Relaxed structures from a DFT study of the Al-terminated θ-CuAl2(110) / 11.5 N atoms per nm² / Al2-terminated θ-CuAl2(110) junction

They can include metastable forms and reference structures, such as a clean host or a free molecule. Learned potentials proposed many of the starting structures, and made any amorphous part.

The stack (Al68Cu37N7), relaxed in r2SCAN under constraints:
112
Lattice="8.3567 0 0 -4.0468 7.3115 0 0 0 40" pbc="T T F"
Al 3.536 1.273 6.5
Al -0.599 3.71 6.5
Al 3.624 6.147 6.5
Cu 1.425 0.054 7.27
Cu -0.642 1.273 7.27
Cu 5.647 2.492 7.27
Cu 3.58 3.71 7.27
Cu 1.513 4.929 7.27
Cu -0.555 6.147 7.27
Al 5.603 0.054 8.041
Al 1.469 2.492 8.041
Al -2.666 4.929 8.041
Al 0 0 9.392
Al 2.85 0.109 9.392
Al 4.222 2.437 9.392
Al -1.285 2.546 9.392
Al 0.088 4.874 9.392
Al 2.937 4.983 9.392
Al 5.603 0.054 10.744
Al 1.469 2.492 10.744
Al -2.666 4.929 10.744
Cu 1.444 0.071 11.49
Cu -0.631 1.305 11.504
Cu 5.66 2.498 11.512
Cu 3.572 3.679 11.487
Cu 1.492 4.91 11.503
Cu -0.554 6.14 11.514
Al 3.62 6.144 11.994
Al 3.542 1.267 12.304
Al -0.576 3.709 12.369
Al 6.274 1.215 13.605
Al 0.792 1.326 13.617
Al 2.151 3.683 13.634
Al 4.966 3.721 13.591
Al -1.954 6.091 13.587
Al 0.832 6.143 13.667
Al 3.542 6.146 14.541
Al 3.53 1.248 15.003
Al -0.391 3.617 15.19
Cu 5.681 2.477 15.705
Cu -2.635 7.31 15.671
Cu -0.648 1.214 15.761
Cu 3.544 3.702 15.768
Cu -0.52 6.109 15.847
Al -2.652 4.891 16.008
Cu 1.577 4.963 16.015
Al 5.466 0.143 16.614
Al 1.611 2.283 16.663
Cu 3.696 6.271 16.811
Al 5.772 2.405 18.121
Al -2.775 7.189 18.194
Al 2.945 4.528 18.253
N 1.795 1.689 18.531
N 4.987 0.452 18.582
Al 0.096 5.959 18.573
N 3.91 6.257 18.842
N 4.369 3.41 18.948
N 1.291 4.584 19.247
N -1.673 6.082 19.275
Al 3.528 1.737 19.448
N 7.161 2.09 19.365
Al 6.713 0.202 19.529
Al 0.589 2.766 19.565
Al 5.128 4.982 19.775
Al 1.958 4.727 21.105
Al -1.762 6.86 21.121
Al 6.478 2.251 21.216
Cu 2.133 2.138 21.728
Cu 4.235 0.98 21.816
Cu 2.268 7.096 21.943
Cu 4.292 5.794 21.953
Cu 0.121 3.38 22.109
Cu -2.01 4.551 22.073
Al 4.172 3.38 22.528
Al 0.148 0.887 22.626
Al 0.138 5.861 22.755
Al 2.833 0.952 24.01
Al 5.613 0.965 24.043
Al -1.328 3.279 24.132
Al 1.578 3.434 24.085
Al 2.905 5.805 24.061
Al -2.593 5.91 24.09
Al 0.084 0.945 25.399
Al 4.296 3.379 25.37
Al 0.16 5.83 25.435
Cu 4.253 0.947 26.173
Cu 2.186 2.165 26.173
Cu 0.119 3.384 26.173
Cu -1.948 4.602 26.173
Cu 4.341 5.821 26.173
Cu 2.274 7.04 26.173
Al 6.364 2.165 26.943
Al 2.23 4.602 26.943
Al -1.905 7.04 26.943
Al 0.761 2.111 28.295
Al 3.611 2.22 28.295
Al 4.984 4.548 28.295
Al -0.524 4.657 28.295
Al 0.849 6.985 28.295
Al 3.699 7.094 28.295
Al 6.364 2.165 29.646
Al 2.23 4.602 29.646
Al -1.905 7.04 29.646
Cu 4.253 0.947 30.417
Cu 2.186 2.165 30.417
Cu 0.119 3.384 30.417
Cu -1.948 4.602 30.417
Cu 4.341 5.821 30.417
Cu 2.274 7.04 30.417
Al 0.075 0.947 31.187
Al 4.297 3.384 31.187
Al 0.163 5.821 31.187

The stack (Al68Cu37N7), relaxed in r2SCAN under constraints:
112
Lattice="8.3567 0 0 -4.0468 7.3115 0 0 0 40" pbc="T T F"
Al 3.536 1.273 6.5
Al -0.599 3.71 6.5
Al 3.624 6.147 6.5
Cu 1.425 0.054 7.27
Cu -0.642 1.273 7.27
Cu 5.647 2.492 7.27
Cu 3.58 3.71 7.27
Cu 1.513 4.929 7.27
Cu -0.555 6.147 7.27
Al 5.603 0.054 8.041
Al 1.469 2.492 8.041
Al -2.666 4.929 8.041
Al 0 0 9.392
Al 2.85 0.109 9.392
Al 4.222 2.437 9.392
Al -1.285 2.546 9.392
Al 0.088 4.874 9.392
Al 2.937 4.983 9.392
Al 5.603 0.054 10.744
Al 1.469 2.492 10.744
Al -2.666 4.929 10.744
Cu 1.403 0.026 11.516
Cu -0.64 1.277 11.483
Cu 5.669 2.514 11.508
Cu 3.595 3.741 11.511
Cu 1.514 4.928 11.472
Cu -0.567 6.114 11.505
Al 3.534 1.272 12.024
Al -0.573 3.701 12.31
Al 3.602 6.168 12.296
Al 6.355 1.217 13.614
Al 0.784 1.316 13.598
Al 2.131 3.659 13.593
Al 4.981 3.722 13.635
Al 0.874 6.211 13.576
Al -1.931 6.116 13.654
Al 3.605 1.244 14.626
Al -0.665 3.75 15.016
Al 3.595 6.095 14.994
Cu 1.484 4.98 15.637
Cu -0.581 1.295 15.744
Cu 5.591 2.368 15.739
Cu 3.522 3.616 15.761
Cu -2.709 4.905 15.862
Cu -0.509 6.236 15.859
Al 1.443 0.075 16.051
Al 1.362 2.794 16.615
Al 1.751 7.273 16.65
Cu 3.476 1.332 16.973
Al 4.937 3.386 17.956
Al 0.646 5.232 18.079
Al -0.421 1.602 18.165
N 0.785 3.238 18.513
N 1.884 6.667 18.517
Al -1.769 7.085 18.811
N 6.329 2.4 18.9
N 3.41 1.26 18.984
N 0.43 0.203 19.211
N 3.811 4.176 19.287
N -0.791 5.541 19.299
Al 2.429 2.82 19.443
Al 3.452 6.068 19.433
Al 5.231 0.894 19.498
Al -0.949 3.701 19.755
Al 0.23 0.887 21.073
Al -0.041 5.894 21.13
Al 4.277 3.664 21.154
Cu 2.229 7.089 21.702
Cu 4.242 1.043 21.862
Cu 2.202 2.312 21.911
Cu 0.083 3.405 21.914
Cu -2.01 4.629 22.065
Cu 4.294 5.933 22.073
Al 6.364 2.167 22.495
Al 2.117 4.736 22.591
Al -1.905 7.141 22.695
Al 0.767 2.225 24.037
Al 3.575 2.253 24.026
Al 0.871 7.105 24.004
Al 4.92 4.623 24.11
Al -0.513 4.762 24.053
Al 3.648 7.233 24.051
Al 6.345 2.266 25.34
Al 2.208 4.714 25.37
Al -1.917 7.148 25.394
Cu 4.237 1.053 26.147
Cu 2.17 2.271 26.147
Cu 0.103 3.49 26.147
Cu -1.964 4.708 26.147
Cu 4.325 5.927 26.147
Cu 2.258 7.146 26.147
Al 0.059 1.053 26.917
Al 4.281 3.49 26.917
Al 0.147 5.927 26.917
Al 2.813 0.998 28.269
Al 5.662 1.107 28.269
Al -1.322 3.436 28.269
Al 1.528 3.544 28.269
Al 2.9 5.873 28.269
Al -2.607 5.981 28.269
Al 0.059 1.053 29.62
Al 4.281 3.49 29.62
Al 0.147 5.927 29.62
Cu 4.237 1.053 30.39
Cu 2.17 2.271 30.39
Cu 0.103 3.49 30.39
Cu -1.964 4.708 30.39
Cu 4.325 5.927 30.39
Cu 2.258 7.146 30.39
Al 6.349 2.271 31.161
Al 2.214 4.708 31.161
Al -1.92 7.146 31.161

The stack (Al68Cu37N7), relaxed in r2SCAN under constraints:
112
Lattice="8.3567 0 0 -4.0468 7.3115 0 0 0 40" pbc="T T F"
Al 3.536 1.273 6.5
Al -0.599 3.71 6.5
Al 3.624 6.147 6.5
Cu 1.425 0.054 7.27
Cu -0.642 1.273 7.27
Cu 5.647 2.492 7.27
Cu 3.58 3.71 7.27
Cu 1.513 4.929 7.27
Cu -0.555 6.147 7.27
Al 5.603 0.054 8.041
Al 1.469 2.492 8.041
Al -2.666 4.929 8.041
Al 0 0 9.392
Al 2.85 0.109 9.392
Al 4.222 2.437 9.392
Al -1.285 2.546 9.392
Al 0.088 4.874 9.392
Al 2.937 4.983 9.392
Al 5.603 0.054 10.744
Al 1.469 2.492 10.744
Al -2.666 4.929 10.744
Cu 1.404 0.027 11.515
Cu -0.639 1.276 11.483
Cu 5.67 2.511 11.506
Cu 3.597 3.742 11.508
Cu 1.514 4.928 11.474
Cu -0.569 6.114 11.501
Al 3.535 1.272 12.028
Al -0.574 3.699 12.31
Al 3.603 6.167 12.3
Al 6.363 1.222 13.619
Al 0.778 1.308 13.608
Al 2.133 3.648 13.586
Al 4.991 3.722 13.626
Al 0.87 6.22 13.565
Al -1.931 6.119 13.655
Al 3.605 1.239 14.63
Al -0.66 3.747 15.023
Al 3.592 6.12 15.011
Cu 1.493 4.991 15.614
Cu 5.596 2.36 15.744
Cu 3.536 3.622 15.726
Cu -0.585 1.303 15.776
Cu -2.71 4.908 15.846
Cu -0.507 6.219 15.861
Al 1.444 0.072 16.06
Al 1.401 2.785 16.572
Al 1.732 7.258 16.686
Cu 3.487 1.319 16.97
Al 4.866 3.422 17.925
Al 0.555 5.203 18.144
Al -0.424 1.794 18.227
N 0.868 3.272 18.399
N 1.803 6.666 18.547
Al -1.84 7.152 18.839
N 6.256 2.472 18.915
N 3.374 1.302 18.982
N 0.359 0.297 19.23
N 3.788 4.244 19.285
N -0.904 5.569 19.335
Al 2.411 2.876 19.422
Al 3.401 6.135 19.433
Al 5.18 0.928 19.497
Al -1.421 3.857 19.988
Al 0.138 0.981 21.086
Al 4.178 3.761 21.183
Al -0.134 5.958 21.164
Cu 2.13 7.178 21.718
Cu 4.144 1.121 21.874
Cu 2.111 2.406 21.91
Cu -0.017 3.478 21.938
Cu 4.189 6.031 22.1
Cu -2.13 4.717 22.154
Al 6.265 2.236 22.573
Al 2.017 4.821 22.611
Al -2.003 7.237 22.72
Al 3.47 2.325 24.048
Al 0.769 7.187 24.027
Al 7.592 0.007 24.084
Al 0.675 2.307 24.059
Al -0.612 4.845 24.091
Al 4.797 4.697 24.152
Al 6.241 2.342 25.389
Al 2.105 4.791 25.394
Al -2.022 7.231 25.42
Cu 4.133 1.131 26.176
Cu 2.066 2.35 26.176
Cu -0.001 3.569 26.176
Cu -2.068 4.787 26.176
Cu 4.221 6.006 26.176
Cu 2.154 7.224 26.176
Al -0.045 1.131 26.946
Al 4.177 3.569 26.946
Al 0.043 6.006 26.946
Al 2.708 1.077 28.298
Al 5.558 1.186 28.298
Al -1.426 3.514 28.298
Al 1.424 3.623 28.298
Al 2.796 5.951 28.298
Al -2.711 6.06 28.298
Al -0.045 1.131 29.649
Al 4.177 3.569 29.649
Al 0.043 6.006 29.649
Cu 4.133 1.131 30.419
Cu 2.066 2.35 30.419
Cu -0.001 3.569 30.419
Cu -2.068 4.787 30.419
Cu 4.221 6.006 30.419
Cu 2.154 7.224 30.419
Al 6.244 2.35 31.19
Al 2.11 4.787 31.19
Al -2.025 7.224 31.19

The stack (Al68Cu37N7), relaxed in r2SCAN under constraints:
112
Lattice="8.3567 0 0 -4.0468 7.3115 0 0 0 40" pbc="T T F"
Al 3.536 1.273 6.5
Al -0.599 3.71 6.5
Al 3.624 6.147 6.5
Cu 1.425 0.054 7.27
Cu -0.642 1.273 7.27
Cu 5.647 2.492 7.27
Cu 3.58 3.71 7.27
Cu 1.513 4.929 7.27
Cu -0.555 6.147 7.27
Al 5.603 0.054 8.041
Al 1.469 2.492 8.041
Al -2.666 4.929 8.041
Al 0 0 9.392
Al 2.85 0.109 9.392
Al 4.222 2.437 9.392
Al -1.285 2.546 9.392
Al 0.088 4.874 9.392
Al 2.937 4.983 9.392
Al 5.603 0.054 10.744
Al 1.469 2.492 10.744
Al -2.666 4.929 10.744
Cu 1.4 0.026 11.522
Cu -0.641 1.257 11.493
Cu 5.68 2.511 11.506
Cu 3.592 3.742 11.492
Cu 1.513 4.942 11.481
Cu -0.571 6.112 11.513
Al 3.535 1.278 11.931
Al -0.567 3.693 12.294
Al 3.617 6.14 12.324
Al 0.774 1.315 13.642
Al 6.338 1.295 13.628
Al 2.143 3.66 13.588
Al 4.932 3.736 13.619
Al 0.875 6.11 13.619
Al -1.985 6.125 13.659
Al 3.528 1.259 14.488
Al -0.653 3.721 15.003
Al 3.644 6.216 15.105
Cu 5.588 0.072 15.694
Cu -0.646 1.332 15.744
Cu 1.559 4.856 15.734
Cu 5.436 2.515 15.776
Cu -2.704 4.949 15.774
Cu -0.53 6.146 15.817
Cu 1.521 0.165 15.891
Al 1.337 2.566 16.555
Al 3.607 3.961 16.764
Al 3.715 1.075 17
Al 0.677 4.84 18.038
Al 5.798 3.463 18.135
Al -0.212 1.145 18.176
Al -1.774 6.525 18.409
N 0.972 2.807 18.558
N 3.96 3.896 18.705
N -1.166 4.726 18.672
N 3.502 0.758 18.82
N 6.566 1.9 19.007
N -3.483 7.009 19.148
N 1.7 5.923 19.272
Al 2.737 2.486 19.381
Al 5.279 0.501 19.542
Al 3.608 5.583 19.526
Al -0.562 3.222 19.791
Al 0.982 0.233 21.006
Al 1.22 5.383 21.109
Al 5.381 2.778 21.635
Cu 1.155 2.786 21.695
Cu 3.194 1.587 21.791
Cu -0.857 4.057 22.016
Cu 5.348 5.202 22
Cu 3.31 6.415 22.045
Cu 5.3 0.382 22.057
Al 3.161 4.015 22.603
Al -0.923 6.505 22.553
Al -0.817 1.523 22.68
Al 1.847 1.59 24.014
Al 4.627 1.627 24.092
Al 0.543 4.017 24.063
Al 6.073 3.959 24.112
Al 1.876 6.374 24.098
Al -3.574 6.535 24.09
Al 7.459 1.581 25.407
Al 3.275 4.021 25.383
Al -0.839 6.457 25.363
Cu 5.323 0.362 26.17
Cu 3.256 1.581 26.17
Cu 1.188 2.799 26.17
Cu -0.879 4.018 26.17
Cu 5.411 5.236 26.17
Cu 3.343 6.455 26.17
Al 1.145 0.362 26.94
Al 5.367 2.799 26.94
Al 1.232 5.236 26.94
Al 3.898 0.308 28.292
Al 6.748 0.416 28.292
Al -0.236 2.745 28.292
Al 2.613 2.854 28.292
Al 3.986 5.182 28.292
Al -1.521 5.291 28.292
Al 1.145 0.362 29.643
Al 5.367 2.799 29.643
Al 1.232 5.236 29.643
Cu 5.323 0.362 30.414
Cu 3.256 1.581 30.414
Cu 1.188 2.799 30.414
Cu -0.879 4.018 30.414
Cu 5.411 5.236 30.414
Cu 3.343 6.455 30.414
Al 7.434 1.581 31.184
Al 3.3 4.018 31.184
Al -0.835 6.455 31.184

The stack (Al68Cu37N7), relaxed in r2SCAN under constraints:
112
Lattice="8.3567 0 0 -4.0468 7.3115 0 0 0 40" pbc="T T F"
Al 3.536 1.273 6.5
Al -0.599 3.71 6.5
Al 3.624 6.147 6.5
Cu 1.425 0.054 7.27
Cu -0.642 1.273 7.27
Cu 5.647 2.492 7.27
Cu 3.58 3.71 7.27
Cu 1.513 4.929 7.27
Cu -0.555 6.147 7.27
Al 5.603 0.054 8.041
Al 1.469 2.492 8.041
Al -2.666 4.929 8.041
Al 0 0 9.392
Al 2.85 0.109 9.392
Al 4.222 2.437 9.392
Al -1.285 2.546 9.392
Al 0.088 4.874 9.392
Al 2.937 4.983 9.392
Al 5.603 0.054 10.744
Al 1.469 2.492 10.744
Al -2.666 4.929 10.744
Cu 1.405 0.02 11.517
Cu -0.642 1.284 11.462
Cu 5.674 2.532 11.492
Cu 3.589 3.743 11.538
Cu 1.509 4.921 11.485
Cu -0.564 6.104 11.497
Al 3.546 1.264 11.94
Al -0.586 3.708 12.331
Al 3.591 6.177 12.265
Al 6.313 1.207 13.577
Al 0.739 1.273 13.571
Al 2.141 3.724 13.637
Al 5.024 3.728 13.635
Al 0.848 6.209 13.614
Al -1.904 6.141 13.671
Al 3.555 1.255 14.502
Al 3.614 6.11 14.974
Al -0.602 3.74 15.104
Cu -0.623 1.252 15.649
Cu 1.511 2.362 15.746
Cu 1.481 4.987 15.715
Cu 5.575 2.354 15.755
Cu 3.569 3.654 15.762
Cu -2.664 4.963 15.773
Cu -0.546 6.372 15.925
Al 1.841 7.301 16.64
Al -2.885 7.242 16.719
Al 3.513 1.446 17.029
Al 5.221 3.783 17.903
Al -0.125 2.091 17.991
Al 0.683 5.478 18.192
N 1.964 6.904 18.536
N 0.663 0.292 18.597
N 0.832 3.607 18.739
N 6.521 2.7 18.84
N 3.488 1.529 18.895
N 3.98 4.48 19.179
Al 2.567 3.178 19.327
Al 3.64 6.388 19.286
Al 5.406 1.213 19.44
Al 2.346 0.11 19.458
N -0.696 5.834 19.458
Al -0.771 3.944 19.845
Al 4.353 4.072 21.076
Al 0.137 6.239 21.216
Al 0.153 1.477 21.569
Cu 6.348 0.228 21.707
Cu 4.304 1.448 21.788
Cu 2.288 2.751 21.87
Cu 4.393 6.382 21.908
Cu -1.956 5.063 22.043
Cu 0.137 3.869 22.093
Al 2.263 0.233 22.646
Al 6.293 2.662 22.6
Al 2.262 5.16 22.592
Al 4.993 0.247 23.993
Al 7.755 0.289 24.023
Al 3.655 2.685 23.999
Al 0.853 2.61 24.078
Al 4.971 5.077 24.065
Al -0.456 5.237 24.076
Al 2.28 5.152 25.347
Al 2.211 0.263 25.356
Al 6.407 2.704 25.365
Cu 6.377 0.268 26.13
Cu 4.31 1.487 26.13
Cu 2.243 2.706 26.13
Cu 0.175 3.924 26.13
Cu -1.892 5.143 26.13
Cu 4.397 6.361 26.13
Al 0.131 1.487 26.9
Al 4.354 3.924 26.9
Al 0.219 6.361 26.9
Al 2.885 1.433 28.252
Al 5.735 1.541 28.252
Al -1.25 3.87 28.252
Al 1.6 3.978 28.252
Al 2.973 6.307 28.252
Al -2.534 6.416 28.252
Al 0.131 1.487 29.603
Al 4.354 3.924 29.603
Al 0.219 6.361 29.603
Cu 6.377 0.268 30.373
Cu 4.31 1.487 30.373
Cu 2.243 2.706 30.373
Cu 0.175 3.924 30.373
Cu -1.892 5.143 30.373
Cu 4.397 6.361 30.373
Al 2.199 0.268 31.144
Al 6.421 2.706 31.144
Al 2.286 5.143 31.144

The stack (Al68Cu37N7), relaxed in r2SCAN under constraints:
112
Lattice="8.3567 0 0 -4.0468 7.3115 0 0 0 40" pbc="T T F"
Al 3.536 1.273 6.5
Al -0.599 3.71 6.5
Al 3.624 6.147 6.5
Cu 1.425 0.054 7.27
Cu -0.642 1.273 7.27
Cu 5.647 2.492 7.27
Cu 3.58 3.71 7.27
Cu 1.513 4.929 7.27
Cu -0.555 6.147 7.27
Al 5.603 0.054 8.041
Al 1.469 2.492 8.041
Al -2.666 4.929 8.041
Al 0 0 9.392
Al 2.85 0.109 9.392
Al 4.222 2.437 9.392
Al -1.285 2.546 9.392
Al 0.088 4.874 9.392
Al 2.937 4.983 9.392
Al 5.603 0.054 10.744
Al 1.469 2.492 10.744
Al -2.666 4.929 10.744
Cu 1.401 0.02 11.522
Cu -0.645 1.285 11.461
Cu 5.675 2.539 11.492
Cu 3.588 3.745 11.543
Cu 1.51 4.918 11.486
Cu -0.565 6.104 11.497
Al 3.547 1.265 11.919
Al -0.581 3.707 12.329
Al 3.586 6.175 12.267
Al 6.312 1.21 13.568
Al 0.741 1.299 13.57
Al 0.848 6.203 13.616
Al 2.148 3.732 13.655
Al 4.997 3.734 13.651
Al -1.914 6.144 13.663
Al 3.549 1.277 14.46
Al 3.607 6.102 14.973
Al -0.601 3.742 15.079
Cu -0.629 1.257 15.634
Cu 5.577 2.358 15.737
Cu 1.484 4.99 15.737
Cu 1.512 2.362 15.782
Cu -2.665 4.975 15.755
Cu 3.55 3.645 15.872
Cu -0.557 6.371 15.895
Al 1.853 7.307 16.638
Al -2.924 7.245 16.743
Al 3.536 1.348 16.98
Al 5.243 3.879 17.883
Al -0.222 2.121 17.966
Al 0.54 5.593 18.182
Al 2.555 3.324 18.51
N 1.877 6.963 18.544
N 0.584 0.354 18.602
N 0.732 3.691 18.651
N 3.42 1.596 18.833
N 6.455 2.737 18.839
N 3.893 4.535 19.091
Al 3.559 6.441 19.285
Al 5.306 1.276 19.438
Al 2.263 0.235 19.496
N -0.837 5.89 19.451
Al -0.819 3.983 19.817
Al 4.033 4.055 20.983
Al -0.118 6.242 21.248
Al -0.172 1.48 21.58
Cu 6.044 0.25 21.743
Cu 3.983 1.464 21.721
Cu 1.966 2.733 21.896
Cu 4.091 6.373 21.877
Cu -2.253 5.073 22.015
Cu -0.164 3.868 22.102
Al 1.956 0.233 22.605
Al 5.96 2.688 22.578
Al 1.994 5.139 22.563
Al 4.67 0.257 23.974
Al 7.429 0.27 24.009
Al 3.346 2.681 23.992
Al 4.659 5.078 24.037
Al 0.511 2.596 24.086
Al -0.763 5.241 24.065
Al 1.897 0.26 25.335
Al 1.96 5.144 25.328
Al 6.083 2.694 25.352
Cu 6.056 0.262 26.116
Cu 3.989 1.48 26.116
Cu 1.922 2.699 26.116
Cu -0.145 3.917 26.116
Cu -2.213 5.136 26.116
Cu 4.077 6.355 26.116
Al -0.189 1.48 26.886
Al 4.033 3.917 26.886
Al -0.102 6.355 26.886
Al 2.564 1.426 28.238
Al 5.414 1.535 28.238
Al -1.57 3.863 28.238
Al 1.279 3.972 28.238
Al 2.652 6.3 28.238
Al -2.855 6.409 28.238
Al -0.189 1.48 29.589
Al 4.033 3.917 29.589
Al -0.102 6.355 29.589
Cu 6.056 0.262 30.36
Cu 3.989 1.48 30.36
Cu 1.922 2.699 30.36
Cu -0.145 3.917 30.36
Cu -2.213 5.136 30.36
Cu 4.077 6.355 30.36
Al 1.878 0.262 31.13
Al 6.1 2.699 31.13
Al 1.966 5.136 31.13

The stack (Al70Cu38N7), relaxed in r2SCAN under constraints:
115
Lattice="8.3567 0 0 -4.0468 7.3115 0 0 0 40" pbc="T T F"
Al 3.536 1.273 6.5
Al -0.599 3.71 6.5
Al 3.624 6.147 6.5
Cu 1.425 0.054 7.27
Cu -0.642 1.273 7.27
Cu 5.647 2.492 7.27
Cu 3.58 3.71 7.27
Cu 1.513 4.929 7.27
Cu -0.555 6.147 7.27
Al 5.603 0.054 8.041
Al 1.469 2.492 8.041
Al -2.666 4.929 8.041
Al 0 0 9.392
Al 2.85 0.109 9.392
Al 4.222 2.437 9.392
Al -1.285 2.546 9.392
Al 0.088 4.874 9.392
Al 2.937 4.983 9.392
Al 5.603 0.054 10.744
Al 1.469 2.492 10.744
Al -2.666 4.929 10.744
Cu 1.428 0.057 11.501
Cu -0.63 1.278 11.519
Cu 5.656 2.497 11.493
Cu 3.583 3.709 11.499
Cu 1.511 4.905 11.5
Cu -0.554 6.134 11.503
Al 3.532 1.283 12.149
Al 3.634 6.137 12.151
Al -0.597 3.696 12.259
Al 0.908 6.156 13.547
Al 6.335 1.311 13.608
Al 4.99 3.731 13.647
Al -2.028 6.078 13.589
Al 0.791 1.331 13.66
Al 2.197 3.664 13.664
Al 3.541 1.36 14.788
Al 3.672 6.136 14.754
Al -0.545 3.682 14.96
Cu -0.553 6.158 15.54
Cu 5.561 0.067 15.649
Cu 1.444 0.105 15.816
Cu -0.662 1.217 15.831
Cu 1.518 4.935 15.825
Cu 5.7 2.546 15.857
Cu 3.639 3.734 15.913
Al -2.47 5.026 16.53
Al 1.498 2.628 16.631
Cu 3.465 0.822 17.195
Al 3.29 5.894 17.328
Al 5.795 0.686 18.015
Al -1.217 3.103 17.969
Al 0.677 0.649 18.119
Al 0.154 5.755 18.126
N -1.528 4.917 18.23
N 0.495 2.496 18.309
Al 4.095 3.13 18.499
N 3.994 5.021 18.853
N 5.8 2.287 18.983
N 1.013 5.068 19.689
Al -2.69 5.418 19.65
N -2.753 7.301 19.723
Al 3.025 0.731 19.901
N 2.988 2.616 19.917
Al 1.223 3.213 19.87
Al 2.681 5.867 19.947
Al 6.317 1.855 20.711
Al 0.265 0.442 21.279
Al 0.104 5.442 21.335
Al 3.928 3.038 21.542
Cu -2.118 4.211 21.935
Cu 4.175 0.566 22.136
Cu -0.064 2.877 22.061
Cu 4.173 5.423 22.201
Cu 2.298 6.892 22.161
Cu 2.021 1.724 22.473
Al 2.013 4.279 23.011
Al -1.97 6.561 22.963
Al 6.171 1.89 23.277
Al -0.658 4.263 24.228
Al 4.909 4.243 24.308
Al 0.757 6.611 24.279
Al 3.591 6.692 24.342
Al 0.565 1.746 24.403
Al 3.55 1.876 24.367
Al 2.133 4.25 25.687
Al -2.009 6.68 25.682
Al 6.277 1.803 25.865
Cu 4.163 0.584 26.442
Cu 2.096 1.802 26.442
Cu 0.029 3.021 26.442
Cu -2.038 4.239 26.442
Cu 4.251 5.458 26.442
Cu 2.184 6.677 26.442
Al -0.015 0.584 27.213
Al 4.207 3.021 27.213
Al 0.073 5.458 27.213
Al 2.739 0.529 28.564
Al 5.588 0.638 28.564
Al -1.396 2.966 28.564
Al 1.454 3.075 28.564
Al 2.826 5.404 28.564
Al -2.681 5.512 28.564
Al -0.015 0.584 29.916
Al 4.207 3.021 29.916
Al 0.073 5.458 29.916
Cu 4.163 0.584 30.686
Cu 2.096 1.802 30.686
Cu 0.029 3.021 30.686
Cu -2.038 4.239 30.686
Cu 4.251 5.458 30.686
Cu 2.184 6.677 30.686
Al 6.275 1.802 31.456
Al 2.14 4.239 31.456
Al -1.994 6.677 31.456

The stack (Al70Cu38N7), relaxed in r2SCAN under constraints:
115
Lattice="8.3567 0 0 -4.0468 7.3115 0 0 0 40" pbc="T T F"
Al 3.536 1.273 6.5
Al -0.599 3.71 6.5
Al 3.624 6.147 6.5
Cu 1.425 0.054 7.27
Cu -0.642 1.273 7.27
Cu 5.647 2.492 7.27
Cu 3.58 3.71 7.27
Cu 1.513 4.929 7.27
Cu -0.555 6.147 7.27
Al 5.603 0.054 8.041
Al 1.469 2.492 8.041
Al -2.666 4.929 8.041
Al 0 0 9.392
Al 2.85 0.109 9.392
Al 4.222 2.437 9.392
Al -1.285 2.546 9.392
Al 0.088 4.874 9.392
Al 2.937 4.983 9.392
Al 5.603 0.054 10.744
Al 1.469 2.492 10.744
Al -2.666 4.929 10.744
Cu 1.409 0.032 11.512
Cu -0.64 1.265 11.507
Cu 5.661 2.518 11.49
Cu 3.586 3.736 11.514
Cu 1.517 4.926 11.498
Cu -0.563 6.134 11.503
Al 3.537 1.284 12.099
Al -0.59 3.71 12.262
Al 3.621 6.133 12.331
Al 6.225 1.247 13.546
Al 0.831 1.378 13.578
Al -2.002 6.077 13.622
Al 0.877 6.162 13.571
Al 2.2 3.728 13.673
Al 4.969 3.733 13.675
Al 3.477 1.375 14.698
Al -0.601 3.707 14.946
Al 3.695 6.055 15.057
Cu -0.658 1.257 15.533
Cu -0.534 6.2 15.63
Cu 1.448 0.108 15.741
Cu 5.633 2.485 15.847
Cu 1.486 4.889 15.818
Al 5.616 0.059 16.044
Cu 3.534 3.668 16.116
Al -2.608 4.898 16.438
Al 1.319 2.424 16.686
Cu 3.596 1.157 17.115
Al -0.097 4.548 17.852
Al 6.961 1.836 18.01
Al 2.621 5.451 18.031
Al -2.044 7.014 18.095
N 0.236 2.724 18.245
N -1.83 5.182 18.179
N 6.833 0.024 18.53
Al 4.148 3.024 18.502
Al 5.028 0.032 19.036
N 0.975 5.454 19.026
N 5.835 2.64 19.338
N 3.858 4.772 19.398
N 1.189 0.226 19.684
Al 5.801 4.496 19.748
Cu 3.186 1.276 19.782
Al 0.919 2.142 19.886
Al 3.837 6.755 19.999
Al 0.343 5.389 20.749
Al 2.849 4.273 21.036
Al 6.399 2.085 21.115
Al -1.956 6.977 21.363
Cu 4.393 0.591 21.875
Cu 0.318 3.249 22.009
Cu -1.699 4.57 22.022
Cu 2.417 6.762 22.021
Cu 2.442 2.067 22.064
Cu 4.524 5.683 22.295
Al 0.152 0.873 22.879
Al 4.567 3.18 22.875
Al 0.376 5.665 23.266
Al 5.851 0.827 24.138
Al 3.049 0.779 24.182
Al -1.122 3.183 24.171
Al 1.72 3.242 24.195
Al 3.079 5.59 24.28
Al -2.365 5.747 24.269
Al 0.279 0.793 25.586
Al 4.493 3.225 25.562
Al 0.35 5.676 25.813
Cu 4.444 0.798 26.331
Cu 2.377 2.016 26.331
Cu 0.309 3.235 26.331
Cu -1.758 4.453 26.331
Cu 4.532 5.672 26.331
Cu 2.464 6.89 26.331
Al 6.555 2.016 27.101
Al 2.42 4.453 27.101
Al -1.714 6.89 27.101
Al 0.952 1.962 28.452
Al 3.801 2.07 28.452
Al 5.174 4.399 28.452
Al -0.333 4.508 28.452
Al 1.04 6.836 28.452
Al 3.889 6.945 28.452
Al 6.555 2.016 29.804
Al 2.42 4.453 29.804
Al -1.714 6.89 29.804
Cu 4.444 0.798 30.574
Cu 2.377 2.016 30.574
Cu 0.309 3.235 30.574
Cu -1.758 4.453 30.574
Cu 4.532 5.672 30.574
Cu 2.464 6.89 30.574
Al 0.266 0.798 31.345
Al 4.488 3.235 31.345
Al 0.353 5.672 31.345
